Relaxed crystal structures

BaLuNbO5 (Amm2), relaxed in HSE06:
{"group": "Amm2", "cell": {"a": 4.004, "b": 4.088, "c": 14.293}, "sites": [["Ba", "2b", 0.5, 0, 0.5], ["Nb", "2a", 0, 0, 0.1508], ["Lu", "2a", 0, 0, 0.8313], ["O", "2a", 0, 0, 0.0177], ["O", "2a", 0, 0, 0.2888], ["O", "2a", 0, 0, 0.6607], ["O", "2b", 0.5, 0, 0.1454], ["O", "2b", 0.5, 0, 0.8805]]}
